Relaxed point defects in PdGeO4Rb2 (P-1)

Each is one defect in a periodic cell, named by the atoms that it adds and removes. Nearby atoms may have rearranged, and its site needn't be the most stable one. Unless it was free, the lattice is the bulk crystal's, which may come from another functional.

One Rb vacancy (Ge8O32Pd8Rb15, charge -1), loosely relaxed in r2SCAN:
63
Lattice="-0.0114 10.8576 0.1311 10.8946 -0.0116 0.2326 5.5655 5.4897 -9.1047" pbc="T T T"
Pd 11.044 8.203 -8.922
Pd 16.44 8.172 -8.821
Rb 8.18 10.604 -8.794
Pd 16.431 13.61 -8.77
Rb 8.451 5.99 -8.63
O 5.014 9.708 -7.814
O 4.963 15.148 -7.809
O 10.51 15.124 -7.671
O 10.477 9.61 -7.593
O 11.664 7.012 -7.406
O 6.046 7.085 -7.437
O 6.011 12.526 -7.38
O 11.556 12.485 -7.358
Ge 5.633 5.466 -6.799
Rb 8.473 13.496 -6.754
Ge 11.129 5.48 -6.663
Ge 5.641 10.925 -6.685
Ge 11.104 10.939 -6.608
Rb 13.923 13.476 -6.484
Rb 13.949 8.087 -6.422
O 7.115 4.823 -6.048
O 7.203 10.366 -6.026
O 12.588 4.839 -5.877
O 12.644 10.389 -5.902
O 9.724 5.935 -5.692
O 4.367 5.878 -5.636
O 4.383 11.342 -5.522
O 9.825 11.405 -5.472
Rb 5.882 8.09 -4.688
Rb 10.562 8.363 -4.706
Rb 5.512 2.753 -4.48
Pd 2.788 5.432 -4.496
Pd 8.238 5.425 -4.449
Pd 8.22 10.919 -4.356
Rb 10.938 2.732 -4.347
Pd 13.65 10.895 -4.214
O 6.667 4.989 -3.251
O 6.603 10.432 -3.259
O 12.002 10.412 -3.183
O 12.117 4.946 -3.125
O 3.858 6.032 -2.88
O 9.342 6.023 -2.821
O 3.799 11.442 -2.792
O 9.271 11.42 -2.658
Rb 2.542 2.829 -2.216
Rb 2.482 8.295 -2.183
Rb 7.986 2.839 -2.125
Ge 5.358 5.445 -2.139
Rb 7.986 8.276 -2.088
Ge 5.325 10.846 -2.098
Ge 10.818 5.417 -2.028
Ge 10.801 10.818 -1.953
O 4.917 3.892 -1.371
O 4.913 9.283 -1.369
O 10.374 3.825 -1.326
O 10.362 9.233 -1.266
O 5.977 1.244 -1.148
O 6.037 6.659 -1.049
O 11.456 1.151 -0.935
O 11.432 6.571 -0.836
Rb 8.188 5.415 0.239
Pd 5.477 8.15 0.185
Rb 8.131 10.865 0.269

One interstitial O atom (Ge8O33Pd8Rb16, charge -2), loosely relaxed in r2SCAN:
65
Lattice="-0.0114 10.8576 0.1311 10.8946 -0.0116 0.2326 5.5655 5.4897 -9.1047" pbc="T T T"
Pd 5.523 8.232 -8.938
Rb 8.273 5.424 -8.752
Pd 11.042 13.605 -8.712
Rb 13.625 10.868 -8.569
O 11.67 6.558 -7.808
O 4.952 15.111 -7.824
O 9.409 11.128 -7.747
O 6.039 12.29 -7.744
O 6.129 6.997 -7.471
O 4.913 9.506 -7.51
O 11.22 9.148 -7.329
O 11.721 12.414 -7.296
O 10.331 14.8 -7.237
Rb 8.503 8.526 -6.977
Ge 5.553 5.448 -6.795
Ge 10.844 10.875 -6.76
Ge 5.573 10.936 -6.689
Ge 10.986 5.419 -6.645
Rb 13.609 8.045 -6.491
Rb 8.297 13.149 -6.499
Rb 13.865 13.683 -6.471
O 7.017 4.751 -6.074
O 9.595 6.173 -5.821
O 6.991 10.392 -5.783
O 12.543 10.519 -5.834
O 12.404 4.904 -5.705
O 4.221 5.907 -5.72
O 4.261 11.562 -5.685
O 10.011 10.939 -5.099
Pd 8.161 5.457 -4.575
Rb 5.578 8.112 -4.603
Pd 2.734 5.423 -4.424
Rb 11.068 13.395 -4.428
Rb 5.534 2.666 -4.296
Rb 10.91 8.357 -4.34
Pd 13.629 10.967 -4.27
Pd 8.226 10.838 -4.194
O 6.613 5.053 -3.321
O 12.162 4.758 -2.974
O 9.342 5.909 -3.013
O 6.685 10.161 -3.032
O 12.155 10.507 -2.988
O 3.888 6.042 -2.858
O 3.911 11.305 -2.873
O 9.286 11.572 -2.604
Rb 2.757 2.653 -2.199
Rb 2.677 8.403 -2.186
Rb 8.098 3.049 -2.134
Ge 10.761 5.415 -2.099
Ge 5.412 5.509 -2.082
Rb 8.158 8.097 -2.075
Ge 5.37 10.784 -2.036
Ge 10.832 10.989 -1.94
O 6.025 1.427 -1.489
O 5.002 3.982 -1.282
O 11.301 6.924 -1.333
O 10.327 9.443 -1.231
O 6.08 6.801 -1.086
O 11.483 1.368 -0.965
O 10.266 4.115 -0.995
O 4.799 9.503 -0.962
Rb 2.295 5.296 -0.454
Rb 8.118 10.802 0.031
Pd 5.578 2.595 0.102
Pd 10.833 8.167 0.193

One interstitial O atom (Ge8O33Pd8Rb16, charge -1, atomic moments summing to 0.9 μB), loosely relaxed in r2SCAN:
65
Lattice="-0.0114 10.8576 0.1311 10.8946 -0.0116 0.2326 5.5655 5.4897 -9.1047" pbc="T T T"
Pd 5.541 8.225 -8.959
Rb 8.278 5.4 -8.753
Rb 13.75 10.908 -8.714
Pd 11.066 13.592 -8.731
O 11.605 6.53 -7.864
O 4.917 15.091 -7.789
O 5.99 12.292 -7.697
O 9.451 11.276 -7.598
O 6.149 6.972 -7.517
O 4.926 9.497 -7.519
O 11.824 12.357 -7.412
O 11.161 9.142 -7.329
O 10.364 14.736 -7.211
Rb 8.495 8.447 -6.964
Ge 5.527 5.464 -6.796
Ge 11.018 10.864 -6.76
Ge 10.983 5.391 -6.662
Ge 5.57 10.911 -6.665
Rb 13.591 8.042 -6.569
Rb 8.208 13.265 -6.42
Rb 13.902 13.605 -6.383
O 6.962 4.777 -6.012
O 12.62 10.551 -5.857
O 4.189 5.972 -5.752
O 9.585 6.127 -5.835
O 7.054 10.379 -5.843
O 12.402 4.892 -5.714
O 4.362 11.48 -5.516
O 9.897 10.953 -5.271
Rb 5.531 8.138 -4.603
Pd 8.157 5.466 -4.548
Pd 2.738 5.44 -4.443
Rb 10.909 8.275 -4.355
Rb 11.047 13.413 -4.4
Rb 5.513 2.737 -4.294
Pd 8.202 10.83 -4.23
Pd 13.63 10.933 -4.224
O 6.662 5.01 -3.24
O 6.666 10.226 -3.064
O 12.041 10.469 -3.106
O 12.209 4.764 -2.957
O 9.386 5.924 -3.022
O 3.908 6.077 -2.89
O 3.774 11.148 -2.746
O 9.281 11.532 -2.647
Rb 2.791 2.654 -2.206
Rb 8.141 2.994 -2.127
Ge 10.798 5.418 -2.102
Ge 5.411 5.535 -2.087
Rb 8.16 8.117 -2.146
Rb 2.686 8.43 -2.146
Ge 5.35 10.809 -2.034
Ge 10.821 10.966 -1.943
O 5.919 1.521 -1.57
O 11.323 6.913 -1.298
O 4.917 4.1 -1.161
O 10.311 9.441 -1.203
O 6.087 6.852 -1.128
O 11.484 1.372 -1.013
O 10.304 4.107 -1.014
O 4.877 9.546 -0.905
Rb 2.298 5.312 -0.38
Rb 8.088 10.766 0.049
Pd 5.549 2.618 0.081
Pd 10.815 8.163 0.219

One interstitial Rb atom (Ge8O32Pd8Rb17, charge +1), loosely relaxed in r2SCAN:
65
Lattice="-0.0114 10.8576 0.1311 10.8946 -0.0116 0.2326 5.5655 5.4897 -9.1047" pbc="T T T"
Rb 8.328 10.924 -8.971
Pd 5.503 13.592 -8.886
O 5.058 9.689 -7.867
O 10.699 9.813 -7.949
O 4.974 15.144 -7.7
O 10.473 15.145 -7.671
O 6.201 7.052 -7.521
O 11.507 7.087 -7.441
O 6.078 12.517 -7.302
O 11.446 12.567 -7.25
Rb 8.782 8.096 -7.17
Ge 5.692 5.506 -6.769
Rb 13.91 8.051 -6.789
Ge 11.148 5.5 -6.7
Ge 5.671 10.879 -6.712
Ge 11.15 10.917 -6.64
Rb 8.542 13.438 -6.551
Rb 13.896 13.456 -6.478
O 7.212 4.863 -6.09
O 7.232 10.26 -6.081
O 12.702 4.985 -5.988
O 12.667 10.354 -5.895
O 9.837 5.945 -5.591
O 4.481 6.077 -5.581
O 4.406 11.289 -5.548
O 9.865 11.153 -5.444
Rb 6.892 7.773 -4.827
Pd 2.83 5.531 -4.526
Pd 8.338 5.318 -4.431
Rb 10.959 8.175 -4.351
Pd 8.212 10.748 -4.365
Rb 5.487 13.617 -4.4
Rb 10.995 13.558 -4.251
Pd 13.629 10.994 -4.226
Rb 4.196 8.532 -4.066
O 6.668 5.036 -3.337
O 6.557 10.208 -3.31
O 12.091 5.102 -3.187
O 12.122 10.37 -3.069
O 3.824 6.021 -2.817
O 9.302 5.99 -2.779
O 3.852 11.474 -2.805
O 9.224 11.25 -2.659
Rb 8.029 2.794 -2.259
Rb 2.527 2.879 -2.277
Ge 5.391 5.426 -2.179
Ge 5.357 10.804 -2.121
Ge 10.789 5.376 -2.018
Ge 10.799 10.784 -1.962
Rb 2.245 8.153 -1.797
Rb 8.036 8.269 -1.836
O 5.018 3.781 -1.584
O 10.43 3.737 -1.411
O 4.811 9.264 -1.38
O 6.099 1.142 -1.179
O 10.477 9.192 -1.213
O 11.436 1.168 -1.004
O 5.974 6.63 -1.024
O 11.255 6.451 -0.688
Pd 0.043 2.684 0.003
Pd 5.58 2.699 0.002
Rb 8.18 5.375 0.193
Pd 5.404 8.146 0.202
Rb 2.701 10.797 0.151
Rb 8.208 10.851 0.3

One interstitial Pd atom (Ge8O32Pd9Rb16, charge +2), relaxed in r2SCAN:
65
Lattice="-0.0114 10.8576 0.1311 10.8946 -0.0116 0.2326 5.5655 5.4897 -9.1047" pbc="T T T"
Rb 8.538 5.749 -8.953
Pd 5.649 8.15 -8.969
Pd 16.315 13.625 -8.703
Rb 13.543 16.137 -8.729
O 5.024 9.697 -7.856
O 10.342 9.765 -7.943
O 10.639 15.132 -7.769
O 4.969 15.218 -7.783
O 6.226 7.104 -7.37
O 11.316 7.185 -7.384
O 11.748 12.49 -7.41
O 5.94 12.545 -7.336
Rb 8.411 13.601 -6.97
Ge 11.066 10.959 -6.926
Ge 5.664 5.521 -6.761
Ge 11.09 5.54 -6.747
Rb 13.816 8.093 -6.679
Ge 5.567 10.926 -6.718
Rb 8.599 8.137 -6.443
Rb 13.936 13.633 -6.296
O 7.09 4.785 -6.007
O 12.626 5.094 -5.975
O 7.063 10.335 -5.954
O 4.339 6.036 -5.711
O 12.239 10.224 -5.703
O 4.199 11.3 -5.656
O 9.729 11.485 -5.749
O 9.764 5.738 -5.598
Rb 10.735 3.194 -4.572
Pd 2.828 5.54 -4.535
Rb 5.395 8.227 -4.455
Pd 8.177 5.332 -4.409
Pd 2.831 10.755 -4.365
Pd 8.163 10.981 -4.449
Rb 5.603 13.507 -4.361
Pd 10.945 10.864 -4.292
Rb 11.156 7.669 -4.137
O 6.666 4.84 -3.231
O 6.803 10.439 -3.15
O 12.136 5.117 -3.113
O 3.912 6.088 -2.934
O 3.93 11.391 -2.856
O 9.65 11.502 -2.881
O 12.157 10.238 -2.834
O 9.274 5.772 -2.738
Rb 2.405 2.735 -2.503
Rb 7.945 8.086 -2.278
Ge 5.339 5.351 -2.181
Ge 5.428 10.803 -2.094
Rb 8.076 2.767 -2.027
Ge 10.808 5.323 -1.967
Rb 2.585 8.137 -1.848
Ge 10.82 10.764 -1.656
O 4.779 3.765 -1.577
O 5.063 9.179 -1.487
O 10.574 3.682 -1.322
O 10.135 9.235 -1.168
O 5.974 1.169 -1.078
O 0.66 1.11 -1.001
O 6.019 6.503 -1.018
O 11.251 6.597 -0.823
Pd 5.349 2.721 0.027
Rb 2.468 5.13 0.002
Pd 5.57 8.093 0.123
Rb 8.348 5.584 0.153

One interstitial Pd atom (Ge8O32Pd9Rb16, charge +1, atomic moments summing to 1 μB), loosely relaxed in r2SCAN:
65
Lattice="-0.0114 10.8576 0.1311 10.8946 -0.0116 0.2326 5.5655 5.4897 -9.1047" pbc="T T T"
Pd 5.653 8.14 -8.992
Rb 8.562 5.744 -8.945
Pd 16.296 13.635 -8.701
Rb 13.547 16.103 -8.682
O 5.011 9.718 -7.952
O 10.305 9.803 -7.986
O 10.659 15.106 -7.734
O 4.952 15.194 -7.725
O 11.82 12.453 -7.457
O 6.225 7.112 -7.369
O 5.985 12.531 -7.383
O 11.303 7.2 -7.345
Rb 8.411 13.604 -6.965
Ge 11.065 10.959 -6.943
Ge 5.579 10.909 -6.774
Ge 5.658 5.534 -6.749
Ge 11.096 5.541 -6.734
Rb 13.823 8.141 -6.699
Rb 8.612 8.148 -6.44
Rb 13.939 13.58 -6.229
O 7.079 4.782 -6
O 12.631 5.085 -5.966
O 7.07 10.306 -6.04
O 9.767 11.526 -5.767
O 4.339 6.088 -5.706
O 12.189 10.181 -5.727
O 4.224 11.222 -5.701
O 9.759 5.732 -5.594
Rb 10.725 3.179 -4.559
Pd 2.835 5.552 -4.536
Rb 5.357 8.334 -4.459
Pd 8.155 11.026 -4.478
Pd 8.17 5.318 -4.406
Rb 5.629 13.404 -4.355
Pd 2.842 10.702 -4.333
Pd 10.943 10.861 -4.292
Rb 11.175 7.683 -4.151
O 6.665 4.79 -3.237
O 12.141 5.123 -3.118
O 6.78 10.518 -3.116
O 3.923 6.091 -2.939
O 9.686 11.537 -2.865
O 12.106 10.19 -2.81
O 3.931 11.426 -2.756
O 9.268 5.779 -2.746
Rb 2.39 2.718 -2.504
Rb 7.937 8.133 -2.351
Ge 5.345 5.338 -2.192
Rb 8.075 2.728 -2.008
Ge 10.804 5.325 -1.98
Ge 5.426 10.83 -2.036
Rb 2.595 8.142 -1.85
O 4.782 3.755 -1.579
Ge 10.805 10.754 -1.642
O 10.591 3.67 -1.359
O 5.04 9.196 -1.444
O 6.039 6.526 -1.075
O 10.042 9.269 -1.114
O 0.681 1.069 -0.967
O 6.009 1.153 -0.98
O 11.233 6.628 -0.862
Pd 5.348 2.731 0.049
Rb 2.437 5.136 -0.012
Rb 8.346 5.619 0.116
Pd 5.592 8.085 0.12

One interstitial Ge atom (Ge9O32Pd8Rb16, charge +2), relaxed in r2SCAN:
65
Lattice="-0.0114 10.8576 0.1311 10.8946 -0.0116 0.2326 5.5655 5.4897 -9.1047" pbc="T T T"
Rb 8.351 11.056 -8.956
Pd 5.536 13.57 -8.971
Ge 10.277 5.905 -8.949
Pd 10.995 13.685 -8.868
Pd 16.24 8.26 -8.842
O 4.868 9.673 -7.723
O 11.639 6.724 -7.607
O 10.511 9.627 -7.622
O 4.995 15.011 -7.619
O 10.588 15.235 -7.612
O 5.804 7.012 -7.538
O 6.173 12.43 -7.476
O 11.481 12.511 -7.369
Rb 8.31 7.979 -7.007
Ge 5.503 5.48 -6.687
Ge 5.641 10.907 -6.723
Ge 11.094 10.962 -6.596
Rb 13.807 8.087 -6.473
Rb 13.854 13.45 -6.502
Rb 8.456 13.614 -6.483
Ge 11.174 5.451 -6.38
O 7.173 10.245 -6.108
O 7.078 5.051 -5.969
O 12.639 10.449 -5.904
O 12.489 4.671 -5.575
O 4.158 5.882 -5.631
O 9.745 6.095 -5.63
O 4.442 11.438 -5.533
O 9.784 11.376 -5.493
Rb 5.642 8.018 -4.64
Rb 5.377 2.957 -4.506
Pd 8.186 10.78 -4.463
Pd 2.803 10.982 -4.497
Pd 8.27 5.57 -4.38
Pd 2.764 5.369 -4.306
Rb 10.763 8.387 -4.341
Rb 11.071 13.436 -3.983
O 6.613 10.202 -3.36
O 6.782 5.067 -3.155
O 12.087 10.541 -3.116
O 9.491 6.158 -2.887
O 3.881 11.539 -2.888
O 12.255 4.78 -2.797
O 3.934 6.093 -2.839
O 9.144 11.244 -2.762
Rb 8.025 2.778 -2.254
Rb 2.585 8.344 -2.3
Ge 5.396 10.87 -2.338
Ge 5.44 5.532 -2.111
Ge 10.719 10.859 -2.051
Ge 10.837 5.448 -1.966
Rb 8.098 8.296 -2.008
Rb 2.622 2.711 -1.822
O 5.026 3.973 -1.341
O 11.142 1.38 -1.151
O 10.122 4.017 -1.193
O 10.458 9.322 -1.201
O 6.035 1.129 -1.136
O 6.019 6.818 -1.054
O 4.859 9.66 -1.087
O 11.512 6.715 -0.935
Rb 1.79 10.489 0.141
Rb 8.427 0.074 0.168
Pd 5.644 2.858 0.152
Rb 8.151 5.461 0.236

O in place of one Rb atom (Ge8O33Pd8Rb15, charge -1), loosely relaxed in r2SCAN:
64
Lattice="-0.0114 10.8576 0.1311 10.8946 -0.0116 0.2326 5.5655 5.4897 -9.1047" pbc="T T T"
Rb 8.161 10.725 -8.972
Pd 11.085 8.235 -8.947
Pd 16.345 8.205 -8.793
Rb 13.645 10.804 -8.736
Pd 16.377 13.639 -8.745
O 4.952 9.71 -7.805
Rb 8.433 7.05 -7.719
O 4.879 15.104 -7.688
O 10.708 15.004 -7.568
O 11.696 6.966 -7.474
O 10.259 9.459 -7.528
O 5.721 7.121 -7.362
O 6.073 12.5 -7.427
O 11.358 12.31 -7.327
Rb 8.481 13.644 -6.851
Ge 5.547 5.473 -6.726
Ge 5.575 10.946 -6.718
Ge 11.193 5.478 -6.646
Ge 10.898 10.784 -6.554
Rb 13.702 13.564 -6.603
Rb 13.939 7.988 -6.402
O 7.132 4.939 -6.098
O 7.036 10.327 -5.914
O 12.41 10.217 -5.785
O 4.095 11.417 -5.847
O 12.632 4.938 -5.748
O 9.828 5.886 -5.592
O 4.428 5.822 -5.404
O 9.675 11.349 -5.395
Pd 8.21 5.466 -4.457
Rb 10.944 2.769 -4.38
Rb 5.553 8.234 -4.42
Rb 5.458 13.587 -4.433
Pd 2.791 5.477 -4.324
Rb 10.895 8.142 -4.328
Pd 13.61 10.85 -4.285
Pd 8.067 10.972 -4.289
O 6.585 5.022 -3.335
O 6.473 10.678 -3.232
O 4.064 11.337 -3.186
O 12.168 4.867 -2.955
O 12.102 10.413 -3.032
O 9.334 5.965 -2.814
O 3.836 6.179 -2.721
O 9.26 11.424 -2.673
Rb 8.064 2.949 -2.293
Rb 8.054 8.272 -2.247
Rb 2.613 2.551 -2.138
Ge 5.363 5.478 -2.133
Ge 10.812 5.433 -1.972
Ge 10.783 10.855 -1.916
Rb 2.692 8.61 -1.708
Ge 5.156 10.967 -1.728
O 6.141 1.49 -1.263
O 4.87 3.972 -1.317
O 5.674 9.291 -1.341
O 10.304 3.903 -1.222
O 10.309 9.292 -1.215
O 6.166 6.645 -1.065
O 11.341 1.225 -0.915
O 11.441 6.726 -0.937
O 3.642 11.077 -0.771
Pd 5.626 8.081 0.213
Rb 8.125 10.87 0.152

O in place of one Rb atom (Ge8O33Pd8Rb15, charge -3), loosely relaxed in r2SCAN:
64
Lattice="-0.0114 10.8576 0.1311 10.8946 -0.0116 0.2326 5.5655 5.4897 -9.1047" pbc="T T T"
Pd 5.568 8.18 -9.035
Rb 13.83 11.033 -8.85
O 10.7 9.976 -8.019
O 4.885 15.216 -7.867
O 10.536 15.26 -7.928
O 4.995 9.589 -7.62
O 6.191 6.968 -7.548
O 5.626 12.611 -7.474
O 10.925 7.2 -7.276
O 11.6 12.667 -7.333
Rb 8.387 8.632 -7.171
Rb 8.436 13.263 -7.075
Ge 5.664 5.443 -6.815
Ge 11.014 5.492 -6.744
Rb 13.703 7.971 -6.67
Ge 5.566 11.012 -6.721
Ge 11.193 11.035 -6.704
Rb 13.94 13.616 -6.333
O 7.133 4.646 -6.204
O 12.69 5.209 -6.181
O 7.216 10.802 -6.127
O 12.711 10.442 -5.962
O 4.357 5.955 -5.73
O 9.917 11.379 -5.54
O 9.958 5.12 -5.397
O 4.424 11.391 -5.422
O 8.258 7.762 -4.782
Rb 5.666 8.28 -4.72
Pd 8.179 5.441 -4.557
Rb 5.694 2.778 -4.495
Rb 10.982 2.733 -4.36
Rb 10.791 8.004 -4.387
Pd 8.255 11.079 -4.42
Pd 13.67 5.468 -4.346
Pd 13.653 10.948 -4.204
O 6.385 5.568 -3.707
O 6.594 10.74 -3.331
O 12.04 5.033 -3.216
O 12.062 10.341 -3.175
O 3.748 5.777 -2.783
O 9.334 11.547 -2.756
O 9.158 5.76 -2.689
O 3.737 11.538 -2.724
Rb 7.944 8.279 -2.275
Rb 8.08 2.968 -2.192
Ge 5.423 5.494 -2.238
Rb 2.585 8.164 -2.218
Ge 5.315 10.92 -2.14
Ge 10.777 5.435 -2.04
Ge 10.832 10.905 -2.041
Rb 2.693 3.258 -1.891
O 5.519 3.795 -1.681
O 5.029 9.244 -1.586
O 10.298 9.376 -1.323
O 10.419 3.91 -1.193
O 11.517 1.312 -1.124
O 5.953 1.152 -1.02
O 6.064 6.629 -1.049
O 11.37 6.742 -1
Rb 2.722 0.12 0.059
Pd 5.516 2.778 0.075
Pd 5.527 8.193 0.084
Rb 8.096 10.728 0.136
Pd 10.762 8.222 0.232

O in place of one Rb atom (Ge8O33Pd8Rb15, charge -2, atomic moments summing to 0.8 μB), loosely relaxed in r2SCAN:
64
Lattice="-0.0114 10.8576 0.1311 10.8946 -0.0116 0.2326 5.5655 5.4897 -9.1047" pbc="T T T"
Pd 5.553 8.199 -9.056
O 10.697 9.965 -8.02
O 10.558 15.26 -7.907
O 4.926 15.211 -7.834
O 4.984 9.595 -7.66
O 6.17 7.014 -7.562
O 5.66 12.603 -7.484
O 10.924 7.197 -7.263
O 11.584 12.656 -7.325
Rb 8.383 8.645 -7.217
Rb 8.437 13.27 -7.061
Ge 5.669 5.488 -6.809
Ge 11.025 5.493 -6.723
Rb 13.691 7.984 -6.693
Ge 5.566 11.003 -6.738
Ge 11.185 11.023 -6.703
Rb 13.939 13.604 -6.354
O 7.175 4.756 -6.188
O 12.7 5.216 -6.149
O 7.202 10.752 -6.113
O 12.692 10.431 -5.94
O 4.356 5.987 -5.723
O 9.901 11.348 -5.54
O 9.969 5.105 -5.375
O 4.414 11.374 -5.445
O 8.215 7.625 -4.837
Rb 5.602 8.306 -4.694
Rb 5.669 2.764 -4.51
Pd 8.202 5.445 -4.532
Rb 10.803 8.062 -4.39
Pd 2.76 10.955 -4.43
Pd 8.252 11.069 -4.418
Pd 13.68 5.473 -4.349
Rb 11.02 13.551 -4.239
O 6.4 5.549 -3.69
O 6.604 10.736 -3.327
O 12.053 5.025 -3.238
O 12.076 10.35 -3.138
O 3.75 5.779 -2.802
O 9.338 11.551 -2.764
O 9.159 5.783 -2.72
O 3.758 11.536 -2.73
Rb 7.93 8.282 -2.282
Rb 8.061 2.944 -2.18
Ge 5.417 5.487 -2.23
Rb 2.599 8.168 -2.182
Ge 10.784 5.435 -2.071
Ge 5.329 10.924 -2.129
Ge 10.826 10.913 -2.025
Rb 2.698 3.239 -1.916
O 5.505 3.789 -1.673
O 5.051 9.249 -1.572
O 10.273 9.392 -1.304
O 10.415 3.906 -1.237
O 11.506 1.326 -1.108
O 6.052 6.637 -1.055
O 5.968 1.154 -1.01
O 11.338 6.758 -1.038
Rb 2.735 0.114 0.055
Pd 5.512 2.772 0.081
Pd 5.526 8.191 0.097
Rb 8.254 5.549 0.244
Pd 10.763 8.224 0.232
Rb 8.099 10.717 0.172

Pd in place of one O atom (Ge8O31Pd9Rb16, charge +2), loosely relaxed in r2SCAN:
64
Lattice="-0.0114 10.8576 0.1311 10.8946 -0.0116 0.2326 5.5655 5.4897 -9.1047" pbc="T T T"
Pd 5.632 13.605 -8.891
Pd 16.3 8.239 -8.807
Rb 13.519 10.705 -8.813
Rb 8.449 11.134 -8.848
O 4.937 9.803 -7.854
O 10.329 15.239 -7.852
O 10.557 9.689 -7.773
O 5.041 15.125 -7.721
O 11.546 7.095 -7.387
O 5.928 7.156 -7.449
O 6.193 12.522 -7.304
O 11.31 12.605 -7.325
Ge 11.034 5.502 -6.861
Rb 8.43 8.026 -6.863
Ge 5.633 5.538 -6.776
Ge 5.652 10.93 -6.689
Ge 11.064 10.974 -6.662
Rb 13.834 13.448 -6.645
Rb 13.909 8.158 -6.415
Rb 8.568 13.573 -6.393
O 7.243 5.09 -6.132
O 7.106 10.203 -5.968
O 12.613 10.514 -5.911
O 12.402 4.757 -5.797
O 4.293 5.888 -5.663
O 4.357 11.425 -5.592
O 9.771 11.204 -5.482
Rb 5.382 2.842 -4.576
Pd 10.914 5.404 -4.563
Pd 2.835 5.338 -4.451
Pd 8.281 5.542 -4.477
Rb 10.78 8.629 -4.485
Rb 5.549 8.115 -4.393
Pd 2.805 10.968 -4.45
Pd 8.164 10.773 -4.341
Rb 11.156 13.122 -4.037
O 6.676 5.131 -3.369
O 6.638 10.302 -3.17
O 9.695 6.077 -3.081
O 12.143 4.841 -2.955
O 12.1 10.544 -3.04
O 3.857 5.96 -2.868
O 3.879 11.532 -2.842
O 9.23 11.237 -2.655
Rb 7.903 2.722 -2.37
Rb 2.405 8.194 -2.38
Ge 5.405 5.434 -2.17
Ge 5.33 10.822 -2.1
Rb 8.078 8.208 -2.008
Rb 2.634 2.792 -1.919
Ge 10.774 10.794 -1.896
Ge 10.835 5.361 -1.799
O 5.131 3.798 -1.538
O 4.775 9.24 -1.481
O 10.109 3.864 -1.271
O 10.522 9.173 -1.21
O 6.024 1.127 -1.077
O 5.976 6.658 -1.038
O 11.274 1.247 -0.945
O 11.493 6.566 -0.748
Rb 2.484 10.626 0.02
Rb 8.297 0.117 0.144
Pd 5.523 2.689 0.089
Pd 5.327 8.173 0.111

Pd in place of one O atom (Ge8O31Pd9Rb16, charge +1, atomic moments summing to 1 μB), loosely relaxed in r2SCAN:
64
Lattice="-0.0114 10.8576 0.1311 10.8946 -0.0116 0.2326 5.5655 5.4897 -9.1047" pbc="T T T"
Rb 13.506 10.642 -8.862
Pd 5.668 13.592 -8.914
Pd 16.281 8.264 -8.794
Rb 8.462 11.106 -8.827
O 10.385 15.293 -7.907
O 4.91 9.825 -7.839
O 10.577 9.625 -7.724
O 5.056 15.122 -7.748
O 11.767 7.054 -7.482
O 5.829 7.18 -7.407
O 6.231 12.517 -7.312
O 11.259 12.607 -7.305
Ge 11.134 5.519 -6.89
Rb 8.413 7.959 -6.883
Ge 5.628 5.526 -6.773
Ge 5.664 10.938 -6.684
Ge 11.066 10.956 -6.66
Rb 13.845 13.417 -6.726
Rb 8.6 13.636 -6.391
Rb 13.969 8.151 -6.289
O 7.26 5.14 -6.165
O 7.108 10.173 -5.979
O 12.502 4.742 -5.853
O 12.636 10.538 -5.925
O 4.346 5.792 -5.576
O 4.386 11.466 -5.58
O 9.771 11.196 -5.481
Pd 10.801 5.418 -4.667
Rb 5.339 2.916 -4.563
Pd 2.819 10.995 -4.457
Pd 2.782 5.317 -4.44
Pd 8.29 5.591 -4.448
Rb 10.736 8.608 -4.444
Pd 8.16 10.76 -4.352
Rb 5.639 7.994 -4.346
Rb 11.18 13.163 -4.109
O 6.617 5.173 -3.309
O 6.624 10.272 -3.206
O 12.094 10.592 -3.066
O 12.089 4.804 -2.996
O 9.604 6.179 -2.926
O 3.763 5.924 -2.807
O 3.88 11.541 -2.835
O 9.222 11.243 -2.662
Rb 7.936 2.777 -2.438
Rb 2.402 8.21 -2.407
Ge 5.33 5.401 -2.14
Ge 5.342 10.821 -2.12
Rb 2.55 2.785 -1.937
Rb 8.029 8.226 -1.896
Ge 10.772 10.806 -1.908
Ge 10.823 5.394 -1.844
O 5.012 3.774 -1.493
O 4.787 9.235 -1.501
O 10.123 3.887 -1.261
O 6.077 1.151 -1.15
O 10.558 9.166 -1.244
O 0.655 6.556 -0.983
O 5.893 6.602 -0.97
O 11.24 1.223 -0.9
Rb 2.483 10.61 0.028
Rb 8.361 0.193 0.134
Pd 5.556 2.662 0.077
Pd 5.31 8.177 0.115
